Relaxed structures from a DFT study of atomic H adsorbed on Al-terminated RuAl(100) precovered with 1.9 tmm per nm²

They can include metastable forms and reference structures, such as a clean host or a free molecule. Learned potentials proposed many of the starting structures, and made any amorphous part.

A slab (Al48C8H13Ru36), relaxed in rev-vdW-DF2 with the first 48 atoms held:
105
Lattice="10.7907 0 0 -4.1503 9.9606 0 0 0 25" pbc="T T F"
Al 0 0 6
Al 4.15 0.83 6
Al 8.3 1.66 6
Al 1.66 2.49 6
Al 5.81 3.32 6
Al -0.83 4.15 6
Al 3.32 4.98 6
Al 7.471 5.81 6
Al 0.83 6.64 6
Al 4.98 7.471 6
Al -1.66 8.3 6
Al 2.49 9.131 6
Ru 2.075 0.415 7.496
Ru 6.225 1.245 7.496
Ru -0.415 2.075 7.496
Ru 3.735 2.905 7.496
Ru 7.886 3.735 7.496
Ru 1.245 4.565 7.496
Ru 5.395 5.395 7.496
Ru -1.245 6.225 7.496
Ru 2.905 7.056 7.496
Ru 7.055 7.886 7.496
Ru 0.415 8.716 7.496
Ru 4.565 9.546 7.496
Al 0 0 8.993
Al 4.15 0.83 8.993
Al 8.3 1.66 8.993
Al 1.66 2.49 8.993
Al 5.81 3.32 8.993
Al -0.83 4.15 8.993
Al 3.32 4.98 8.993
Al 7.471 5.81 8.993
Al 0.83 6.64 8.993
Al 4.98 7.471 8.993
Al -1.66 8.3 8.993
Al 2.49 9.131 8.993
Ru 2.075 0.415 10.489
Ru 6.225 1.245 10.489
Ru -0.415 2.075 10.489
Ru 3.735 2.905 10.489
Ru 7.886 3.735 10.489
Ru 1.245 4.565 10.489
Ru 5.395 5.395 10.489
Ru -1.245 6.225 10.489
Ru 2.905 7.056 10.489
Ru 7.055 7.886 10.489
Ru 0.415 8.716 10.489
Ru 4.565 9.546 10.489
Al -0.84 4.149 11.946
Al 7.473 5.803 11.947
Al 4.168 0.865 12.005
Al 8.274 1.627 11.996
Al 1.698 2.491 11.996
Al 5.774 3.285 12.011
Al 3.303 4.959 11.991
Al 0.855 6.636 11.954
Al 4.974 7.498 11.985
Al -1.668 8.322 11.958
Al 2.508 9.165 11.998
Al 6.637 9.936 11.981
Ru -0.425 2.04 13.429
Ru 5.37 5.395 13.441
Ru 2.055 0.438 13.548
Ru 7.865 3.7 13.505
Ru 1.238 4.548 13.503
Ru -1.231 6.242 13.463
Ru 2.941 7.064 13.53
Ru 7.039 7.876 13.496
Ru 0.429 8.708 13.482
Ru 4.594 9.539 13.6
Ru 6.267 1.308 13.67
Ru 3.711 2.926 13.714
Al -0.849 4.145 14.686
Al 7.477 5.801 14.685
Al 0.841 6.625 14.748
Al -1.676 8.302 14.749
Al 4.157 0.76 14.789
Al 2.513 9.133 14.803
Al 3.243 5.041 14.947
Al 8.43 1.69 15.042
Al 1.481 2.48 14.99
Al 5.845 3.475 15.039
Al 5.031 7.375 15.002
Al 6.66 9.893 14.953
H 3.684 2.888 15.373
C 0.865 2.391 17.041
C 0.006 0.075 17.087
C 9.15 1.912 17.069
C 5.688 4.186 17.059
C 3.37 5.062 17.068
C 4.773 5.316 17.145
C 5.215 6.694 17.052
C -0.259 1.472 17.157
H 8.99 2.963 17.347
H 0.635 3.422 17.344
H 6.265 6.857 17.333
H 3.032 4.076 17.403
H 6.715 4.422 17.376
H 2.715 5.879 17.394
H 5.844 9.369 17.417
H -3.145 9.709 17.401
H 8.46 1.257 17.623
H 1.757 2.022 17.57
H 5.316 3.302 17.599
H 4.553 7.383 17.596

A slab (Al48C8H13Ru36), relaxed in rev-vdW-DF2 with the first 48 atoms held:
105
Lattice="10.7907 0 0 -4.1503 9.9606 0 0 0 25" pbc="T T F"
Al 0 0 6
Al 4.15 0.83 6
Al 8.3 1.66 6
Al 1.66 2.49 6
Al 5.81 3.32 6
Al -0.83 4.15 6
Al 3.32 4.98 6
Al 7.471 5.81 6
Al 0.83 6.64 6
Al 4.98 7.471 6
Al -1.66 8.3 6
Al 2.49 9.131 6
Ru 2.075 0.415 7.496
Ru 6.225 1.245 7.496
Ru -0.415 2.075 7.496
Ru 3.735 2.905 7.496
Ru 7.886 3.735 7.496
Ru 1.245 4.565 7.496
Ru 5.395 5.395 7.496
Ru -1.245 6.225 7.496
Ru 2.905 7.056 7.496
Ru 7.055 7.886 7.496
Ru 0.415 8.716 7.496
Ru 4.565 9.546 7.496
Al 0 0 8.993
Al 4.15 0.83 8.993
Al 8.3 1.66 8.993
Al 1.66 2.49 8.993
Al 5.81 3.32 8.993
Al -0.83 4.15 8.993
Al 3.32 4.98 8.993
Al 7.471 5.81 8.993
Al 0.83 6.64 8.993
Al 4.98 7.471 8.993
Al -1.66 8.3 8.993
Al 2.49 9.131 8.993
Ru 2.075 0.415 10.489
Ru 6.225 1.245 10.489
Ru -0.415 2.075 10.489
Ru 3.735 2.905 10.489
Ru 7.886 3.735 10.489
Ru 1.245 4.565 10.489
Ru 5.395 5.395 10.489
Ru -1.245 6.225 10.489
Ru 2.905 7.056 10.489
Ru 7.055 7.886 10.489
Ru 0.415 8.716 10.489
Ru 4.565 9.546 10.489
Al 10.749 0.001 11.98
Al 4.163 0.852 11.966
Al 8.309 1.64 11.983
Al 1.681 2.505 11.992
Al 5.798 3.302 11.986
Al -0.829 4.161 11.98
Al 3.286 4.968 11.991
Al 7.489 5.826 11.962
Al 0.846 6.613 11.979
Al 4.99 7.49 11.979
Al -1.662 8.281 11.971
Al 2.488 9.146 11.979
Ru 2.045 0.397 13.437
Ru 5.377 5.403 13.43
Ru -0.388 2.065 13.536
Ru 7.882 3.734 13.5
Ru 2.944 7.061 13.536
Ru 7.064 7.927 13.529
Ru 0.403 8.69 13.487
Ru 6.229 1.289 13.57
Ru 3.746 2.939 13.633
Ru 1.239 4.513 13.566
Ru -1.234 6.268 13.554
Ru 4.555 9.493 13.561
Al 4.134 0.768 14.696
Al 7.46 5.838 14.701
Al 8.323 1.651 14.774
Al -0.847 4.152 14.788
Al 0.854 6.628 14.773
Al 2.466 9.135 14.789
Al 3.261 5.034 14.937
Al 6.576 9.944 14.943
Al 1.662 2.346 14.999
Al 5.857 3.471 14.997
Al 5.056 7.361 15.005
Al -1.691 8.402 15.007
H 3.784 2.945 15.289
C 1.938 1.645 17.022
C 5.693 4.136 17.03
C 0.058 0.052 17.083
C 1.461 0.273 17.142
C 3.389 5.053 17.06
C 4.794 5.28 17.135
C 5.261 6.651 17.053
C -1.799 9.087 17.052
H 3.001 1.763 17.282
H 6.319 6.782 17.323
H 10.207 0.891 17.373
H 3.028 4.075 17.393
H 6.722 4.352 17.352
H 2.747 5.884 17.376
H 6.333 9.041 17.424
H -0.764 9.296 17.357
H 1.326 2.346 17.611
H 5.306 3.252 17.559
H 4.625 7.349 17.617
H -2.189 8.206 17.585

A slab (Al48C8H13Ru36), relaxed in rev-vdW-DF2 with the first 48 atoms held:
105
Lattice="10.7907 0 0 -4.1503 9.9606 0 0 0 25" pbc="T T F"
Al 0 0 6
Al 4.15 0.83 6
Al 8.3 1.66 6
Al 1.66 2.49 6
Al 5.81 3.32 6
Al -0.83 4.15 6
Al 3.32 4.98 6
Al 7.471 5.81 6
Al 0.83 6.64 6
Al 4.98 7.471 6
Al -1.66 8.3 6
Al 2.49 9.131 6
Ru 2.075 0.415 7.496
Ru 6.225 1.245 7.496
Ru -0.415 2.075 7.496
Ru 3.735 2.905 7.496
Ru 7.886 3.735 7.496
Ru 1.245 4.565 7.496
Ru 5.395 5.395 7.496
Ru -1.245 6.225 7.496
Ru 2.905 7.056 7.496
Ru 7.055 7.886 7.496
Ru 0.415 8.716 7.496
Ru 4.565 9.546 7.496
Al 0 0 8.993
Al 4.15 0.83 8.993
Al 8.3 1.66 8.993
Al 1.66 2.49 8.993
Al 5.81 3.32 8.993
Al -0.83 4.15 8.993
Al 3.32 4.98 8.993
Al 7.471 5.81 8.993
Al 0.83 6.64 8.993
Al 4.98 7.471 8.993
Al -1.66 8.3 8.993
Al 2.49 9.131 8.993
Ru 2.075 0.415 10.489
Ru 6.225 1.245 10.489
Ru -0.415 2.075 10.489
Ru 3.735 2.905 10.489
Ru 7.886 3.735 10.489
Ru 1.245 4.565 10.489
Ru 5.395 5.395 10.489
Ru -1.245 6.225 10.489
Ru 2.905 7.056 10.489
Ru 7.055 7.886 10.489
Ru 0.415 8.716 10.489
Ru 4.565 9.546 10.489
Al 8.308 1.665 11.949
Al 0.036 0.01 11.985
Al 4.128 0.783 12.01
Al 1.679 2.454 11.977
Al 5.793 3.312 11.953
Al -0.85 4.149 11.97
Al 3.316 4.998 11.963
Al 7.479 5.843 11.963
Al 0.832 6.665 12.005
Al 4.971 7.452 11.981
Al -1.634 8.323 12.021
Al 2.465 9.128 11.997
Ru 1.217 4.533 13.437
Ru 4.592 9.526 13.436
Ru 6.215 1.239 13.514
Ru -0.362 2.08 13.519
Ru 3.718 2.887 13.508
Ru 7.861 3.754 13.465
Ru 5.392 5.4 13.487
Ru -1.219 6.214 13.546
Ru 7.036 7.927 13.539
Ru 2.032 0.44 13.65
Ru 2.885 7.105 13.61
Ru 0.478 8.672 13.707
Al 8.338 1.69 14.661
Al 3.304 4.972 14.697
Al 7.47 5.83 14.741
Al 4.146 0.838 14.828
Al 5.802 3.328 14.766
H 1.738 7.857 14.767
Al -1.679 8.283 14.818
Al -0.913 4.086 14.913
Al 4.996 7.427 14.933
Al 10.67 0.023 15.032
Al 1.648 2.599 15.034
Al 0.769 6.326 15.076
Al 2.748 9.362 15.079
C 1.507 3.258 17.089
C -0.822 4.087 17.06
C 0.996 5.755 17.103
C 4.998 7.531 17.069
C 3.367 9.388 17.103
C 5.871 9.843 17.093
C 0.572 4.36 17.181
C 4.75 8.93 17.182
H 7.371 0.461 17.449
H 9.794 0.907 17.416
H -1.155 3.09 17.366
H 2.532 3.501 17.401
H -1.507 4.886 17.368
H 2.041 5.922 17.403
H 4.19 6.863 17.387
H 5.994 7.184 17.369
H 1.148 2.346 17.587
H 2.667 8.71 17.616
H 6.776 9.465 17.59
H 0.326 6.429 17.657

A slab (Al48C8H13Ru36), relaxed in rev-vdW-DF2 with the first 48 atoms held:
105
Lattice="10.7907 0 0 -4.1503 9.9606 0 0 0 25" pbc="T T F"
Al 0 0 6
Al 4.15 0.83 6
Al 8.3 1.66 6
Al 1.66 2.49 6
Al 5.81 3.32 6
Al -0.83 4.15 6
Al 3.32 4.98 6
Al 7.471 5.81 6
Al 0.83 6.64 6
Al 4.98 7.471 6
Al -1.66 8.3 6
Al 2.49 9.131 6
Ru 2.075 0.415 7.496
Ru 6.225 1.245 7.496
Ru -0.415 2.075 7.496
Ru 3.735 2.905 7.496
Ru 7.886 3.735 7.496
Ru 1.245 4.565 7.496
Ru 5.395 5.395 7.496
Ru -1.245 6.225 7.496
Ru 2.905 7.056 7.496
Ru 7.055 7.886 7.496
Ru 0.415 8.716 7.496
Ru 4.565 9.546 7.496
Al 0 0 8.993
Al 4.15 0.83 8.993
Al 8.3 1.66 8.993
Al 1.66 2.49 8.993
Al 5.81 3.32 8.993
Al -0.83 4.15 8.993
Al 3.32 4.98 8.993
Al 7.471 5.81 8.993
Al 0.83 6.64 8.993
Al 4.98 7.471 8.993
Al -1.66 8.3 8.993
Al 2.49 9.131 8.993
Ru 2.075 0.415 10.489
Ru 6.225 1.245 10.489
Ru -0.415 2.075 10.489
Ru 3.735 2.905 10.489
Ru 7.886 3.735 10.489
Ru 1.245 4.565 10.489
Ru 5.395 5.395 10.489
Ru -1.245 6.225 10.489
Ru 2.905 7.056 10.489
Ru 7.055 7.886 10.489
Ru 0.415 8.716 10.489
Ru 4.565 9.546 10.489
Al 0.016 0.024 11.971
Al 4.153 0.858 11.99
Al 8.308 1.627 11.978
Al 1.678 2.516 12.013
Al 5.778 3.329 11.986
Al -0.805 4.164 11.99
Al 3.294 4.942 12.007
Al 7.479 5.816 11.96
Al 0.851 6.614 11.986
Al 4.97 7.454 11.972
Al -1.693 8.295 11.978
Al 2.492 9.141 11.96
Ru 7.89 3.696 13.431
Ru 0.378 8.705 13.431
Ru 2.122 0.411 13.541
Ru 6.222 1.296 13.534
Ru -0.436 2.117 13.54
Ru 5.381 5.399 13.513
Ru -1.197 6.242 13.534
Ru 2.914 7.044 13.513
Ru 7.015 7.888 13.488
Ru 4.584 9.51 13.488
Ru 3.792 2.864 13.645
Ru 1.186 4.602 13.645
Al 0.009 0.014 14.739
Al 7.483 5.807 14.678
Al 2.482 9.141 14.678
Al 1.657 2.485 14.806
Al 3.319 4.978 14.812
Al 8.306 1.572 14.927
Al -1.743 8.27 14.927
Al 4.222 0.708 15.031
Al 5.928 3.384 15.031
Al -0.97 4.17 15.03
Al 0.845 6.774 15.031
Al 4.975 7.463 15.062
H 4.97 7.455 16.686
C 8.293 1.71 17.049
C -1.608 8.305 17.049
C 4.368 0.01 17.06
C 8.007 3.107 17.145
C 6.622 3.535 17.058
C -1.674 4.04 17.06
C 0.723 7.476 17.058
C -0.21 8.584 17.145
H 5.406 0.176 17.381
H 7.506 1.026 17.384
H 9.294 1.395 17.366
H 6.443 4.574 17.368
H -1.925 5.063 17.375
H -1.931 7.311 17.38
H 1.752 7.718 17.361
H -2.289 9.102 17.37
H 3.688 0.696 17.587
H 5.934 2.851 17.578
H -0.778 3.683 17.59
H 0.365 6.577 17.583

A slab (Al48C8H13Ru36), relaxed in rev-vdW-DF2 with the first 48 atoms held:
105
Lattice="10.7907 0 0 -4.1503 9.9606 0 0 0 25" pbc="T T F"
Al 0 0 6
Al 4.15 0.83 6
Al 8.3 1.66 6
Al 1.66 2.49 6
Al 5.81 3.32 6
Al -0.83 4.15 6
Al 3.32 4.98 6
Al 7.471 5.81 6
Al 0.83 6.64 6
Al 4.98 7.471 6
Al -1.66 8.3 6
Al 2.49 9.131 6
Ru 2.075 0.415 7.496
Ru 6.225 1.245 7.496
Ru -0.415 2.075 7.496
Ru 3.735 2.905 7.496
Ru 7.886 3.735 7.496
Ru 1.245 4.565 7.496
Ru 5.395 5.395 7.496
Ru -1.245 6.225 7.496
Ru 2.905 7.056 7.496
Ru 7.055 7.886 7.496
Ru 0.415 8.716 7.496
Ru 4.565 9.546 7.496
Al 0 0 8.993
Al 4.15 0.83 8.993
Al 8.3 1.66 8.993
Al 1.66 2.49 8.993
Al 5.81 3.32 8.993
Al -0.83 4.15 8.993
Al 3.32 4.98 8.993
Al 7.471 5.81 8.993
Al 0.83 6.64 8.993
Al 4.98 7.471 8.993
Al -1.66 8.3 8.993
Al 2.49 9.131 8.993
Ru 2.075 0.415 10.489
Ru 6.225 1.245 10.489
Ru -0.415 2.075 10.489
Ru 3.735 2.905 10.489
Ru 7.886 3.735 10.489
Ru 1.245 4.565 10.489
Ru 5.395 5.395 10.489
Ru -1.245 6.225 10.489
Ru 2.905 7.056 10.489
Ru 7.055 7.886 10.489
Ru 0.415 8.716 10.489
Ru 4.565 9.546 10.489
Al 8.295 1.669 11.949
Al 4.126 0.836 11.982
Al 1.691 2.519 11.969
Al 5.796 3.345 12.004
Al -0.822 4.133 11.969
Al 3.341 4.991 12.016
Al 7.442 5.812 11.982
Al 0.853 6.648 11.988
Al 4.958 7.43 12
Al -1.651 8.306 11.956
Al 2.501 9.11 11.975
Al 6.634 9.94 11.954
Ru 6.204 1.231 13.437
Ru -1.238 6.191 13.436
Ru 2.064 0.421 13.494
Ru -0.419 2.063 13.455
Ru 7.891 3.779 13.527
Ru 7.047 7.864 13.509
Ru 0.459 8.717 13.532
Ru 4.551 9.528 13.509
Ru 1.227 4.603 13.558
Ru 5.455 5.362 13.649
Ru 2.846 7.116 13.618
Ru 3.778 2.898 13.651
Al 8.293 1.668 14.678
Al 1.594 2.489 14.732
Al -1.645 8.284 14.681
Al 3.304 5.06 14.793
Al 4.977 7.463 14.814
Al 6.634 9.953 14.764
Al 4.11 0.745 14.928
Al -0.833 4.089 14.926
Al 5.939 3.206 15.027
Al 7.592 5.85 15.034
Al 0.691 6.652 15.034
Al 2.486 9.259 15.034
H 3.784 2.915 15.314
C 4.208 0.822 17.048
C 6.534 0.006 17.076
C 5.604 1.115 17.15
C 6.028 2.504 17.058
C -0.844 4.195 17.057
C -2.505 6.021 17.068
C -0.007 6.521 17.075
C -1.121 5.592 17.16
H 7.565 0.252 17.367
H 3.517 1.615 17.36
H 7.061 2.673 17.391
H 9.152 3.515 17.385
H 0.155 3.872 17.371
H -2.679 7.065 17.367
H -0.255 7.544 17.39
H -0.251 9.789 17.392
H 5.342 3.188 17.582
H 7.596 5.346 17.596
H 0.888 6.159 17.602
H 2.027 9.073 17.612

A slab (Al48C8H12Ru36), relaxed in rev-vdW-DF2 with the first 48 atoms held:
104
Lattice="10.7907 0 0 -4.1503 9.9606 0 0 0 25" pbc="T T F"
Al 0 0 6
Al 4.15 0.83 6
Al 8.3 1.66 6
Al 1.66 2.49 6
Al 5.81 3.32 6
Al -0.83 4.15 6
Al 3.32 4.98 6
Al 7.471 5.81 6
Al 0.83 6.64 6
Al 4.98 7.471 6
Al -1.66 8.3 6
Al 2.49 9.131 6
Ru 2.075 0.415 7.496
Ru 6.225 1.245 7.496
Ru -0.415 2.075 7.496
Ru 3.735 2.905 7.496
Ru 7.886 3.735 7.496
Ru 1.245 4.565 7.496
Ru 5.395 5.395 7.496
Ru -1.245 6.225 7.496
Ru 2.905 7.056 7.496
Ru 7.055 7.886 7.496
Ru 0.415 8.716 7.496
Ru 4.565 9.546 7.496
Al 0 0 8.993
Al 4.15 0.83 8.993
Al 8.3 1.66 8.993
Al 1.66 2.49 8.993
Al 5.81 3.32 8.993
Al -0.83 4.15 8.993
Al 3.32 4.98 8.993
Al 7.471 5.81 8.993
Al 0.83 6.64 8.993
Al 4.98 7.471 8.993
Al -1.66 8.3 8.993
Al 2.49 9.131 8.993
Ru 2.075 0.415 10.489
Ru 6.225 1.245 10.489
Ru -0.415 2.075 10.489
Ru 3.735 2.905 10.489
Ru 7.886 3.735 10.489
Ru 1.245 4.565 10.489
Ru 5.395 5.395 10.489
Ru -1.245 6.225 10.489
Ru 2.905 7.056 10.489
Ru 7.055 7.886 10.489
Ru 0.415 8.716 10.489
Ru 4.565 9.546 10.489
Al 0.018 0.027 11.969
Al 4.153 0.858 11.993
Al 8.305 1.638 11.975
Al 1.678 2.517 12.016
Al 5.781 3.32 11.986
Al -0.805 4.163 11.993
Al 3.293 4.939 12.006
Al 7.479 5.816 11.957
Al 0.841 6.613 11.986
Al 4.97 7.455 11.957
Al -1.682 8.297 11.975
Al 2.492 9.14 11.957
Ru 7.891 3.704 13.437
Ru 0.385 8.708 13.437
Ru 2.123 0.413 13.548
Ru 6.222 1.287 13.539
Ru -0.434 2.118 13.547
Ru 5.384 5.373 13.514
Ru -1.205 6.238 13.538
Ru 2.889 7.036 13.513
Ru 7.043 7.894 13.484
Ru 4.579 9.537 13.484
Ru 3.791 2.862 13.653
Ru 1.185 4.599 13.652
Al 0.014 0.02 14.74
Al 7.485 5.803 14.684
Al 2.479 9.141 14.683
Al 1.656 2.484 14.814
Al 3.312 4.968 14.818
Al 4.976 7.464 14.769
Al 8.3 1.599 14.926
Al -1.715 8.276 14.927
Al 4.224 0.708 15.038
Al 5.933 3.358 15.035
Al -0.969 4.17 15.037
Al 0.818 6.767 15.033
C 4.374 0.009 17.076
C 8.292 1.711 17.054
C 6.625 3.533 17.068
C -1.668 4.037 17.075
C 0.716 7.47 17.067
C -1.606 8.311 17.055
C 8.011 3.107 17.158
C -0.209 8.585 17.158
H 5.414 0.174 17.39
H 7.499 1.028 17.379
H 9.292 1.391 17.367
H 6.45 4.576 17.369
H -1.913 5.06 17.391
H -1.933 7.317 17.38
H 1.746 7.708 17.368
H -2.284 9.112 17.37
H 3.697 0.697 17.605
H 5.939 2.855 17.598
H -0.772 3.675 17.602
H 0.354 6.575 17.596
